Relaxed surfaces of SbSiTe3As4 (P-3)

Miller indices refer to the conventional cell with roughly a = 7.2 Å, c = 12.9 Å. A slab's termination, or an adsorbate's site, needn't be the most stable one. Unless it was free, the lattice is the bulk crystal's, which may come from another functional.

A (0001) slab (8 As, 2 Sb, 2 Si and 6 Te atoms), relaxed in r2SCAN with the first 4 atoms held:
18
Lattice="7.1963 0 0 -3.5981 6.2322 0 0 0 23.5031" pbc="T T F"
Te 4.811 0.044 12.427
Te 1.231 2.044 12.427
Te 4.753 4.144 12.427
Si 0 0 13.241
As 5.388 1.03 7.137
As 1.796 1.051 7.137
As 0 4.155 7.136
As 3.61 4.151 7.137
As -0.013 2.076 8.496
As 3.598 2.077 8.507
As -1.794 5.206 8.496
As 1.807 5.183 8.496
Sb 3.598 2.077 14.387
Sb 0 4.155 14.416
Si 0 0 15.545
Te -1.163 2.079 16.363
Te 2.379 4.186 16.363
Te -1.216 6.2 16.363

A (01-12) slab (24 As, 6 Sb, 6 Si and 18 Te atoms), relaxed in r2SCAN with the first 20 atoms held:
54
Lattice="7.1963 0 0 0 18.1036 0 0 0 27.6811" pbc="T T F"
Te 4.753 4.301 11.502
Sb 3.598 7.136 11.66
Te 2.385 10.039 11.829
Si 0 9.418 12.358
As 1.785 16.44 12.881
As 5.387 16.41 12.85
Te 1.231 5.747 13.025
Te 5.965 11.416 13.279
As 5.411 0.724 13.423
As 1.809 0.753 13.454
Si 0 7.745 13.947
Te 4.811 7.124 14.475
Sb 3.598 10.027 14.645
Te 2.444 12.862 14.803
As 0 0.459 15.134
As 3.623 0.469 15.128
As 3.598 2.891 15.69
As 7.172 2.882 15.696
Te 1.154 8.592 16.021
Sb 0 11.427 16.18
Te 5.925 5.368 7.366
Sb 7.041 2.748 7.54
Si 3.321 4.891 7.494
Te 4.821 1.417 8.6
Te 2.462 6.976 8.798
As 1.12 11.864 8.797
As 6.048 11.919 8.757
As 1.742 14.238 9.128
As 5.479 14.29 9.149
Si 3.613 3.524 9.364
Te 1.241 2.765 10.057
Sb 0.031 5.75 10.181
Te 6.053 8.509 10.278
As 3.603 14.04 10.785
As 0.023 14.333 10.871
As 3.574 16.53 11.153
As 0.001 16.766 11.197
Te 5.965 14.369 16.529
Si 3.519 13.76 16.865
As 5.386 2.507 17.361
As 1.795 2.687 17.398
Te 4.766 10.108 17.488
Te 2.293 15.838 17.582
As 5.426 4.905 17.867
As 1.814 5.133 17.99
Si 3.45 12.063 18.438
Te 1.089 11.526 18.97
Te 4.326 16.982 19.07
Sb 6.187 14.862 19.31
As 7.145 4.747 19.606
As 3.697 4.764 19.595
As 4.302 7.072 20.256
As 6.559 7.055 20.273
Te 4.56 12.917 20.513
